Relaxed point defects in Ti2V2C3 (C2/m)

Each is one defect in a periodic cell, named by the atoms that it adds and removes. Nearby atoms may have rearranged, and its site needn't be the most stable one. Unless it was free, the lattice is the bulk crystal's, which may come from another functional.

One interstitial He atom (C27HeTi18V18), relaxed in r2SCAN with the lattice free:
64
Lattice="0 9.0827 0 6.2862 -4.5413 -4.996 -8.8412 0 -4.9504" pbc="T T T"
C -0.348 -3.032 -8.684
C -0.352 0 -8.687
C -0.348 3.032 -8.684
V -1.577 -1.513 -8.214
V -1.577 1.513 -8.214
V -1.577 4.541 -8.212
He 1.401 4.541 -7.241
V 0.164 -2.972 -6.715
V -4.816 -1.521 -6.73
V 0.21 0 -6.732
V -4.816 1.521 -6.73
V 0.164 2.972 -6.715
V -4.824 4.541 -6.711
C -6.045 0 -6.26
C -1.012 4.541 -6.258
C -1.028 -1.496 -6.246
C -1.028 1.496 -6.246
C -6.043 3.028 -6.24
C -6.043 6.055 -6.24
Ti 2.595 -1.515 -5.651
Ti 2.595 1.515 -5.651
Ti -2.443 0 -5.639
Ti -7.496 1.516 -5.63
Ti -2.461 3.027 -5.638
Ti -7.49 4.541 -5.621
Ti 2.646 4.541 -5.58
Ti -2.461 6.056 -5.638
Ti -7.496 7.566 -5.63
C 6.267 -1.511 -5.006
C 1.227 0 -4.998
C -3.817 1.515 -4.97
C 6.267 1.511 -5.006
C 1.226 3.032 -4.995
C -3.819 4.541 -4.963
C 1.226 6.05 -4.995
C -3.817 7.568 -4.97
Ti -5.201 0 -4.392
Ti 4.903 -3.025 -4.337
Ti -0.131 -1.513 -4.32
Ti 4.896 0 -4.342
Ti -0.131 1.513 -4.32
Ti -5.19 3.026 -4.309
Ti 4.903 3.025 -4.337
Ti -0.146 4.541 -4.323
Ti -5.19 6.056 -4.309
C 3.45 -1.514 -3.723
C -1.576 0 -3.705
C 3.45 1.514 -3.723
C -1.58 3.027 -3.708
C 3.461 4.541 -3.699
C -1.58 6.055 -3.708
V 2.229 0 -3.245
V -2.778 1.529 -3.242
V 2.226 3.017 -3.232
V -2.804 4.541 -3.226
V 2.226 6.066 -3.232
V -2.778 7.553 -3.242
V -1.014 0 -1.755
V -1.017 3.029 -1.751
V -1.017 6.053 -1.751
C -2.242 1.514 -1.279
C -2.245 4.541 -1.277
C -2.242 7.569 -1.279
C -0.017 0 -0.01

One interstitial H atom (C30HTi20V20), relaxed in r2SCAN with the lattice free:
71
Lattice="-3.7983 -7.5527 -4.9656 3.7983 -7.5527 4.9656 -10.0538 0 0.0074" pbc="T T T"
C -13.819 -7.554 -4.949
Ti -10.157 -7.555 -4.291
C -11.598 -9.066 -3.677
C -6.576 -7.553 -3.687
C -11.601 -6.044 -3.674
V -7.789 -9.058 -3.198
V -2.766 -7.563 -3.204
V -7.805 -6.044 -3.204
H -4.65 -6.044 -2.342
V -11.017 -12.086 -1.734
V -5.988 -10.571 -1.736
V -11.017 -9.064 -1.733
V -5.974 -7.538 -1.747
V -11.018 -6.044 -1.733
V -5.974 -4.549 -1.747
V -11.017 -3.024 -1.733
C -7.213 -12.084 -1.257
C -2.187 -10.576 -1.263
C -7.211 -9.067 -1.258
C -2.186 -7.554 -1.26
C -7.213 -6.044 -1.259
C -2.186 -4.534 -1.26
C -7.211 -3.021 -1.258
Ti -8.656 -13.596 -0.639
Ti -3.631 -12.086 -0.648
Ti -8.653 -10.573 -0.641
Ti -3.626 -9.069 -0.642
Ti -8.648 -7.555 -0.646
Ti -3.623 -6.044 -0.629
Ti -8.648 -4.532 -0.646
Ti -3.626 -3.019 -0.642
Ti -8.653 -1.514 -0.641
C -4.996 -13.596 0.014
C -10.02 -12.086 0.017
C -4.993 -10.575 0.016
C -10.019 -9.064 0.015
C -4.991 -7.555 0.021
C -10.017 -6.044 0.014
C -4.991 -4.532 0.021
C -10.019 -3.023 0.015
C -4.993 -1.513 0.016
Ti -1.343 -13.596 0.657
Ti -6.359 -12.085 0.675
Ti -1.329 -10.572 0.665
Ti -6.359 -9.064 0.667
Ti -1.328 -7.554 0.669
Ti -6.359 -6.044 0.678
Ti -1.328 -4.534 0.669
Ti -6.359 -3.024 0.667
Ti -1.329 -1.515 0.665
C -2.778 -12.087 1.279
C -7.799 -10.575 1.289
C -2.77 -9.066 1.288
C -7.799 -7.554 1.288
C -2.767 -6.044 1.297
C -7.799 -4.533 1.288
C -2.77 -3.022 1.288
V 1.032 -12.077 1.762
V -3.99 -10.582 1.767
V 1.03 -9.063 1.761
V -3.993 -7.557 1.767
V 1.03 -6.044 1.757
V -3.993 -4.531 1.767
V 1.03 -3.024 1.761
V -2.19 -9.069 3.229
V -7.219 -7.554 3.231
V -2.194 -6.044 3.233
C 1.612 -9.065 3.702
C -3.414 -7.556 3.709
C 1.606 -6.044 3.693
Ti 0.167 -7.555 4.317

One interstitial N atom (C30NTi20V20), relaxed in r2SCAN with the lattice free:
71
Lattice="-3.8087 -7.5426 -5.0051 3.8087 -7.5426 5.0051 -10.0125 0 -0.0448" pbc="T T T"
Ti -10.199 -7.52 -4.358
C -6.618 -7.523 -3.755
C -11.638 -9.033 -3.745
C -11.624 -6.009 -3.749
V -7.845 -9.033 -3.258
V -2.92 -7.607 -3.181
V -7.807 -6.03 -3.238
N -4.402 -9.033 -2.51
V -11.01 -12.036 -1.827
V -5.884 -10.459 -1.839
V -10.972 -9.033 -1.807
V -5.884 -7.607 -1.839
V -11.01 -6.03 -1.827
V -5.992 -4.516 -1.783
V -11.019 -2.993 -1.825
C -7.193 -12.056 -1.315
C -2.186 -10.542 -1.265
C -7.179 -9.033 -1.32
C -2.186 -7.523 -1.265
C -7.193 -6.009 -1.315
C -2.214 -4.508 -1.295
C -7.218 -2.999 -1.293
Ti -8.647 -13.567 -0.665
Ti -8.618 -10.545 -0.707
Ti -3.627 -9.033 -0.661
Ti -8.618 -7.52 -0.707
Ti -8.647 -4.499 -0.665
Ti -3.656 -2.997 -0.673
Ti -8.651 -1.49 -0.689
Ti -3.633 -12.066 -0.636
Ti -3.633 -6 -0.636
C -10 -12.05 -0.053
C -9.992 -9.033 -0.053
C -10 -6.016 -0.053
C -10.02 -3 -0.068
C -5.008 -13.559 -0.007
C -4.988 -10.543 0.008
C -4.988 -7.523 0.009
C -5.008 -4.507 -0.007
C -5.016 -1.49 -0.006
Ti -1.363 -13.543 0.621
Ti -6.361 -12.042 0.606
Ti -6.357 -9.033 0.63
Ti -6.361 -6.024 0.606
Ti -1.363 -4.523 0.621
Ti -6.39 -3.003 0.647
Ti -1.369 -1.49 0.646
Ti -1.34 -10.54 0.658
Ti -1.34 -7.526 0.658
C -7.79 -10.542 1.234
C -7.79 -7.524 1.234
C -2.782 -12.051 1.28
C -2.762 -9.033 1.316
C -2.782 -6.015 1.28
C -7.815 -4.514 1.256
C -2.809 -3 1.25
V 0.995 -9.033 1.745
V 0.996 -12.059 1.768
V -3.99 -10.536 1.766
V -3.99 -7.53 1.766
V 0.996 -6.007 1.768
V -3.998 -4.493 1.767
V 0.889 -2.916 1.825
V -2.182 -9.033 3.246
V -7.21 -7.53 3.18
V -2.183 -6.007 3.222
C 1.575 -9.033 3.675
C -3.409 -7.524 3.712
C 1.595 -6.015 3.71
Ti 0.153 -7.526 4.333
C -6.212 -7.523 4.937

One interstitial B atom (BC30Ti20V20), relaxed in r2SCAN with the lattice free:
71
Lattice="-3.8161 -7.5452 -5.0105 3.8161 -7.5452 5.0105 -10.0362 0 -0.0418" pbc="T T T"
Ti -10.222 -7.567 -4.358
C -11.648 -9.077 -3.751
C -6.647 -7.563 -3.764
C -11.666 -6.051 -3.743
V -7.863 -6.051 -3.265
V -7.827 -9.054 -3.245
V -2.919 -7.486 -3.191
B -4.416 -6.051 -2.512
V -11.047 -12.081 -1.833
V -6.011 -10.564 -1.78
V -11.041 -9.054 -1.821
V -5.912 -7.486 -1.833
V -11.005 -6.051 -1.8
V -5.912 -4.616 -1.833
V -11.041 -3.048 -1.821
C -7.236 -12.087 -1.29
C -2.227 -10.573 -1.299
C -7.22 -9.077 -1.314
C -2.185 -7.563 -1.259
C -7.201 -6.051 -1.322
C -2.185 -4.54 -1.259
C -7.22 -3.026 -1.314
Ti -8.678 -13.597 -0.689
Ti -3.677 -12.083 -0.683
Ti -8.672 -10.588 -0.67
Ti -8.646 -7.567 -0.708
Ti -8.646 -4.536 -0.708
Ti -8.672 -1.515 -0.67
Ti -3.648 -9.075 -0.64
Ti -3.604 -6.051 -0.594
Ti -3.648 -3.028 -0.64
C -10.047 -12.085 -0.081
C -10.03 -9.073 -0.051
C -10.017 -6.051 -0.052
C -10.03 -3.03 -0.051
C -5.035 -13.597 -0.003
C -5.021 -10.575 -0.004
C -5.005 -7.564 0.027
C -5.005 -4.539 0.027
C -5.021 -1.528 -0.004
Ti -1.411 -13.597 0.581
Ti -1.368 -10.573 0.627
Ti -6.38 -9.06 0.615
Ti -6.374 -6.051 0.634
Ti -6.38 -3.042 0.615
Ti -1.368 -1.53 0.627
Ti -6.406 -12.081 0.653
Ti -1.339 -7.565 0.67
Ti -1.339 -4.538 0.67
C -2.831 -12.085 1.246
C -7.816 -7.561 1.235
C -7.816 -4.541 1.235
C -7.832 -10.571 1.259
C -2.788 -9.075 1.286
C -2.772 -6.051 1.331
C -2.788 -3.028 1.286
V 0.997 -6.051 1.738
V 0.897 -12.162 1.82
V -4.011 -10.594 1.766
V 0.996 -9.084 1.767
V -4.005 -7.567 1.778
V -4.005 -4.536 1.778
V 0.996 -3.019 1.767
V -2.195 -9.084 3.23
V -7.231 -7.567 3.177
V -2.196 -6.051 3.259
C 1.589 -9.075 3.712
C -3.42 -7.561 3.721
C 1.573 -6.051 3.666
Ti 0.139 -7.565 4.328
C -6.231 -7.564 4.929

One interstitial O atom (C30OTi20V20), relaxed in r2SCAN with the lattice free:
71
Lattice="-3.8033 -7.5511 -4.9969 3.8032 -7.5511 4.9969 -10.0265 0 -0.0229" pbc="T T T"
Ti -10.167 -7.553 -4.348
C -11.6 -9.066 -3.73
C -6.585 -7.55 -3.735
C -11.602 -6.04 -3.729
V -7.788 -9.05 -3.234
V -2.826 -7.511 -3.213
V -7.819 -6.04 -3.248
O -4.382 -6.04 -2.504
V -11.01 -12.085 -1.801
V -5.981 -10.57 -1.771
V -11.004 -9.05 -1.798
V -5.939 -7.511 -1.796
V -10.973 -6.04 -1.783
V -5.939 -4.569 -1.796
V -11.004 -3.03 -1.798
C -7.206 -12.079 -1.286
C -2.194 -10.57 -1.293
C -7.192 -9.066 -1.302
C -2.179 -7.55 -1.273
C -7.19 -6.04 -1.302
C -2.179 -4.53 -1.273
C -7.192 -3.015 -1.302
Ti -8.64 -13.591 -0.677
Ti -3.635 -12.083 -0.669
Ti -8.64 -10.574 -0.658
Ti -8.624 -7.553 -0.683
Ti -8.624 -4.527 -0.683
Ti -8.64 -1.506 -0.658
Ti -3.618 -9.075 -0.635
Ti -3.616 -6.04 -0.638
Ti -3.618 -3.005 -0.635
C -4.993 -13.591 -0.006
C -10.008 -12.079 -0.039
C -4.993 -10.572 -0.005
C -9.996 -9.06 -0.029
C -4.98 -7.552 0.004
C -9.995 -6.04 -0.028
C -4.98 -4.528 0.004
C -9.996 -3.02 -0.029
C -4.993 -1.509 -0.005
Ti -1.345 -13.591 0.626
Ti -6.364 -12.079 0.649
Ti -1.344 -10.557 0.624
Ti -6.348 -9.057 0.623
Ti -6.348 -6.04 0.642
Ti -6.348 -3.023 0.623
Ti -1.344 -1.524 0.624
Ti -1.327 -7.548 0.657
Ti -1.327 -4.532 0.657
C -2.782 -12.081 1.261
C -7.797 -10.566 1.267
C -2.768 -9.062 1.281
C -7.783 -7.552 1.252
C -2.75 -6.04 1.31
C -7.783 -4.528 1.252
C -2.768 -3.019 1.281
V 1.019 -6.04 1.745
V 0.977 -12.12 1.784
V -3.984 -10.581 1.763
V 1.019 -9.062 1.76
V -3.978 -7.546 1.767
V -3.978 -4.534 1.767
V 1.019 -3.019 1.76
V -2.177 -9.062 3.226
V -7.207 -7.546 3.196
V -2.177 -6.04 3.241
C 1.61 -9.062 3.704
C -3.402 -7.552 3.711
C 1.591 -6.04 3.676
Ti 0.169 -7.548 4.328
C -6.205 -7.552 4.958

One interstitial F atom (C30FTi20V20), relaxed in r2SCAN with the lattice free:
71
Lattice="-3.8027 -7.5731 -4.9868 3.8027 -7.5731 4.9868 -10.0643 0 0.0066" pbc="T T T"
Ti -10.233 -7.572 -4.433
C -11.644 -9.086 -3.704
C -6.601 -7.572 -3.708
C -11.644 -6.057 -3.704
V -7.787 -9.117 -3.252
V -7.787 -6.026 -3.252
V -2.807 -7.572 -3.239
F -9.45 -7.572 -2.492
V -11.069 -12.121 -1.75
V -6.034 -10.603 -1.752
V -6.029 -7.572 -1.753
V -6.034 -4.541 -1.752
V -11.069 -3.023 -1.75
V -11.114 -9.117 -1.733
V -11.114 -6.026 -1.733
C -7.257 -12.115 -1.285
C -2.238 -10.609 -1.28
C -7.256 -9.086 -1.281
C -2.235 -7.572 -1.283
C -7.256 -6.057 -1.281
C -2.238 -4.535 -1.28
C -7.257 -3.029 -1.285
Ti -8.705 -13.629 -0.663
Ti -3.671 -12.114 -0.659
Ti -3.676 -9.088 -0.655
Ti -3.676 -6.056 -0.655
Ti -3.671 -3.03 -0.659
Ti -8.705 -1.514 -0.663
Ti -8.695 -10.606 -0.639
Ti -8.667 -7.572 -0.552
Ti -8.695 -4.538 -0.639
C -5.034 -13.631 0.002
C -10.065 -12.114 0
C -5.033 -10.603 0.002
C -10.064 -9.086 0
C -5.04 -7.572 -0.002
C -10.064 -6.058 0
C -5.033 -4.541 0.002
C -10.065 -3.03 0
C -5.034 -1.513 0.002
Ti -6.403 -12.111 0.641
Ti -6.403 -3.033 0.641
Ti -1.358 -13.629 0.65
Ti -1.362 -10.603 0.655
Ti -6.393 -9.087 0.665
Ti -1.366 -7.572 0.653
Ti -6.393 -6.056 0.665
Ti -1.362 -4.541 0.655
Ti -1.358 -1.515 0.65
C -2.796 -12.108 1.275
C -7.841 -10.602 1.287
C -2.809 -9.089 1.271
C -7.818 -7.572 1.324
C -2.809 -6.055 1.271
C -7.841 -4.542 1.287
C -2.796 -3.036 1.275
V 1 -12.114 1.747
V -4.031 -7.572 1.742
V 1 -3.029 1.747
V -4.029 -10.596 1.752
V 1.006 -9.091 1.771
V 1.006 -6.053 1.771
V -4.029 -4.548 1.752
V -2.237 -9.091 3.211
V -7.265 -7.572 3.247
V -2.237 -6.053 3.211
C 1.578 -9.089 3.711
C -3.477 -7.572 3.665
C 1.578 -6.055 3.711
Ti 0.135 -7.572 4.329
C -6.255 -7.572 4.991
